Relaxed crystal structures

BiO(IO3) (Pca21), relaxed in HSE06+D3:
{"group": "Pca2_1", "cell": {"a": 5.581, "b": 10.987, "c": 5.664}, "sites": [["Bi", "4a", 0.0174, 0.1101, 0], ["I", "4a", 0.0019, 0.3682, 0.4752], ["O", "4a", 0.1205, 0.2209, 0.3827], ["O", "4a", 0.155, 0.7018, 0.2218], ["O", "4a", 0.2389, 0.002, 0.7343], ["O", "4a", 0.2446, 0.4318, 0.134]]}

BiMoO4Cl (C2/m), relaxed in HSE06+D3:
{"group": "C2/m", "cell": {"a": 5.287, "b": 5.294, "c": 15.626, "beta": 91.01}, "sites": [["Bi", "4i", 0.2544, 0, 0.0826], ["Mo", "4i", 0.7387, 0, 0.3659], ["Cl", "4i", 0.759, 0, 0.1694], ["O", "4g", 0, 0.25, 0], ["O", "8j", 0.5244, 0.2552, 0.339], ["O", "4i", 0.7491, 0, 0.4711]]}

BiNbO3Cl2 (C2/m), relaxed in HSE06+D3:
{"group": "C2/m", "cell": {"a": 5.351, "b": 5.346, "c": 18.124, "beta": 90.65}, "sites": [["Bi", "4i", 0.2527, 0, 0.0705], ["Nb", "4i", 0.7378, 0, 0.3064], ["Cl", "4i", 0.7556, 0, 0.1433], ["O", "4g", 0, 0.25, 0], ["O", "8j", 0.5157, 0.2536, 0.2854], ["Cl", "4i", 0.7481, 0, 0.4309]]}

YBi2O2Cl5 (Cmcm), relaxed in HSE06+D3:
{"group": "Cmcm", "cell": {"a": 5.35, "b": 30.672, "c": 5.35}, "sites": [["Bi", "4c", 0, 0.958, 0.25], ["Bi", "4c", 0, 0.5412, 0.25], ["Y", "4c", 0, 0.1797, 0.25], ["O", "8e", 0.2474, 0, 0], ["Cl", "4c", 0, 0.0865, 0.25], ["Cl", "4c", 0, 0.416, 0.25], ["Cl", "4c", 0, 0.8394, 0.25], ["Cl", "4c", 0, 0.6606, 0.25], ["Cl", "4c", 0, 0.2585, 0.25]]}

TlBi2O2Cl5 (C2/m), relaxed in HSE06+D3:
{"group": "C2/m", "cell": {"a": 5.448, "b": 29.885, "c": 5.448, "beta": 91.1}, "sites": [["Tl", "4g", 0, 0.0625, 0], ["Bi", "8j", 0.2486, 0.2082, 0.7502], ["O", "4g", 0, 0.2497, 0], ["O", "4h", 0, 0.2503, 0.5], ["Cl", "4i", 0.2345, 0, 0.2347], ["Cl", "8j", 0.2151, 0.4118, 0.2847], ["Cl", "8j", 0.2433, 0.1635, 0.2436]]}

Bi3O2Cl5 (P-1), relaxed in HSE06+D3:
{"group": "P-1", "cell": {"a": 5.424, "b": 5.425, "c": 16.842, "alpha": 109.08, "beta": 99.47, "gamma": 90.33}, "sites": [["Bi", "2i", 0.2921, 0.0826, 0.0808], ["Bi", "2i", 0.7913, 0.581, 0.0794], ["O", "2i", 0.0001, 0.2479, 0.0002], ["O", "2i", 0.4998, 0.2475, -0.0001], ["Cl", "2i", 0.838, 0.1718, 0.1674], ["Cl", "2i", 0.3322, 0.6634, 0.1621], ["Cl", "2i", 0.4097, 0.3065, 0.3094], ["Cl", "2i", 0.9013, 0.8147, 0.3093], ["Bi", "2i", 0.8733, 0.3047, 0.3625], ["Cl", "2i", 0.7711, 0.271, 0.4995]]}

Bi7CdO6Cl11 (P-1), relaxed in r2SCAN:
{"group": "P-1", "cell": {"a": 5.481, "b": 5.482, "c": 37.208, "alpha": 90.28, "beta": 94.51, "gamma": 90.08}, "sites": [["O", "2i", 0, 0.2471, 0], ["O", "2i", 0.4999, 0.247, 0], ["Bi", "2i", 0.2683, 0.0012, 0.0345], ["Bi", "2i", 0.768, 0.5009, 0.0337], ["Cl", "2i", 0.7877, 0.0023, 0.0708], ["Cl", "2i", 0.2865, 0.5019, 0.0694], ["Cd", "2i", 0.8699, 0.0507, 0.141], ["Cl", "2i", 0.3374, 0.0088, 0.1409], ["Cl", "2i", 0.829, 0.5175, 0.1412], ["Cl", "2i", 0.8626, 0.007, 0.2113], ["Cl", "2i", 0.3628, 0.5067, 0.2127], ["Bi", "2i", 0.382, 0.0082, 0.2477], ["Bi", "2i", 0.8828, 0.5081, 0.2483], ["O", "2i", 0.1502, 0.2568, 0.2821], ["O", "2i", 0.6508, 0.2568, 0.2821], ["O", "2i", 0.1502, 0.762, 0.2821], ["O", "2i", 0.6509, 0.7621, 0.282], ["Bi", "2i", 0.9191, 0.0109, 0.3165], ["Bi", "2i", 0.4191, 0.5108, 0.3157], ["Cl", "2i", 0.4404, 0.0133, 0.3543], ["Cl", "2i", 0.9358, 0.5102, 0.3514], ["Cl", "2i", 0.9727, 0.0033, 0.417], ["Cl", "2i", 0.4617, 0.5144, 0.4171], ["Bi", "2i", 0.4144, 0.9439, 0.4408], ["Cl", "2i", 0.2741, 0.7749, 0.4989]]}

YBi4O4Cl7 (P-1), relaxed in HSE06+D3:
{"group": "P-1", "cell": {"a": 5.436, "b": 5.426, "c": 22.751, "alpha": 90.31, "beta": 97.18, "gamma": 90.14}, "sites": [["Cl", "2i", 0.2707, 0.0011, 0.0394], ["Cl", "2i", 0.7738, 0.5011, 0.0451], ["Y", "2i", 0.8022, 0.0027, 0.0992], ["Bi", "2i", 0.304, 0.5028, 0.1023], ["O", "2i", 0.0794, 0.2506, 0.1535], ["O", "2i", 0.5817, 0.2505, 0.1533], ["O", "2i", 0.0794, 0.7573, 0.1533], ["O", "2i", 0.5818, 0.7573, 0.1534], ["Bi", "2i", 0.3603, 0.0057, 0.2093], ["Bi", "2i", 0.8599, 0.5056, 0.2085], ["Cl", "2i", 0.8925, 0.008, 0.2694], ["Cl", "2i", 0.3879, 0.5052, 0.2659], ["Cl", "2i", 0.4421, 1.0009, 0.3677], ["Cl", "2i", 0.9345, 0.5081, 0.3675], ["Bi", "2i", 0.8964, 0.9445, 0.4045], ["Cl", "2i", 0.7723, 0.7721, 0.4993]]}

TlBi2O2Cl5 (C2221), relaxed in HSE06+D3:
{"group": "C222_1", "cell": {"a": 5.464, "b": 29.402, "c": 5.455}, "sites": [["Tl", "4b", 0, 0.0582, 0.25], ["Bi", "8c", 0.2479, 0.2076, 0.4984], ["O", "4b", 0, 0.2499, 0.25], ["O", "4b", 0, 0.75, 0.25], ["Cl", "4a", 0.2497, 0, 0], ["Cl", "8c", 0.2109, 0.4141, 0.0295], ["Cl", "8c", 0.2422, 0.1623, 0.0056]]}

TlBi4O4Cl7 (C2221), relaxed in r2SCAN:
{"group": "C222_1", "cell": {"a": 5.516, "b": 45.717, "c": 5.51}, "sites": [["Tl", "4b", 0, 0.0382, 0.25], ["Cl", "4a", 0.2463, 0, 0], ["Cl", "8c", 0.7124, 0.0573, 0.9742], ["Cl", "8c", 0.2441, 0.1101, 0.004], ["Bi", "8c", 0.2489, 0.1398, 0.4992], ["O", "4b", 0, 0.1673, 0.25], ["O", "4b", 0, 0.8327, 0.25], ["O", "4b", 0, 0.6673, 0.25], ["O", "4b", 0, 0.3327, 0.25], ["Bi", "8c", 0.2508, 0.1947, -0.0006], ["Cl", "8c", 0.2503, 0.2243, 0.5002]]}

TlBi2O2Cl5 (Cc), relaxed in HSE06+D3:
{"group": "Cc", "cell": {"a": 5.459, "b": 29.329, "c": 5.459, "beta": 91.15}, "sites": [["Tl", "4a", 0, 0.1902, 0], ["Bi", "4a", 0.2027, 0.0427, 0.7035], ["Bi", "4a", 0.2031, 0.4577, 0.7009], ["O", "4a", 0.4517, 0.0003, 0.4523], ["O", "4a", 0.454, 0.4996, 0.4526], ["Cl", "4a", 0.1729, 0.3368, 0.731], ["Cl", "4a", 0.1978, 0.0888, 0.1975], ["Cl", "4a", 0.2082, 0.2545, 0.2081], ["Cl", "4a", 0.2076, 0.413, 0.2077], ["Cl", "4a", 0.2307, 0.1633, 0.6724]]}

TlBi4O4Cl7 (C2221), relaxed in HSE06+D3:
{"group": "C222_1", "cell": {"a": 5.456, "b": 44.009, "c": 5.452}, "sites": [["Tl", "4b", 0, 0.0389, 0.25], ["Cl", "4a", 0.2501, 0, 0], ["Cl", "8c", 0.7115, 0.0577, 0.9707], ["Cl", "8c", 0.2431, 0.109, 0.0051], ["Bi", "8c", 0.2489, 0.1393, 0.4992], ["O", "4b", 0, 0.1676, 0.25], ["O", "4b", 0, 0.8323, 0.25], ["O", "4b", 0, 0.6677, 0.25], ["O", "4b", 0, 0.3323, 0.25], ["Bi", "8c", 0.2509, 0.196, -0.0007], ["Cl", "8c", 0.2502, 0.2259, 0.5002]]}

TlBi4O4Cl7 (Cc), relaxed in HSE06+D3:
{"group": "Cc", "cell": {"a": 5.454, "b": 43.837, "c": 5.457, "beta": 90.62}, "sites": [["Tl", "4a", 0, 0.21, 0], ["Bi", "4a", 0.1918, 0.1111, 0.6932], ["Bi", "4a", 0.6931, 0.1111, 0.192], ["Bi", "4a", 0.1929, 0.054, 0.1931], ["Bi", "4a", 0.692, 0.0543, 0.6922], ["O", "4a", 0.4418, 0.0828, 0.442], ["O", "4a", 0.9433, 0.0828, 0.9435], ["O", "4a", 0.4419, 0.0825, 0.9433], ["O", "4a", 0.9431, 0.0825, 0.4421], ["Cl", "4a", 0.6625, 0.1918, 0.22], ["Cl", "4a", 0.1876, 0.1422, 0.1878], ["Cl", "4a", 0.1993, 0.2535, 0.2001], ["Cl", "4a", 0.6973, 0.1407, 0.6975], ["Cl", "4a", 0.2198, 0.1918, 0.6625], ["Cl", "4a", 0.1925, 0.0243, 0.6927], ["Cl", "4a", 0.6925, 0.0242, 0.1928]]}
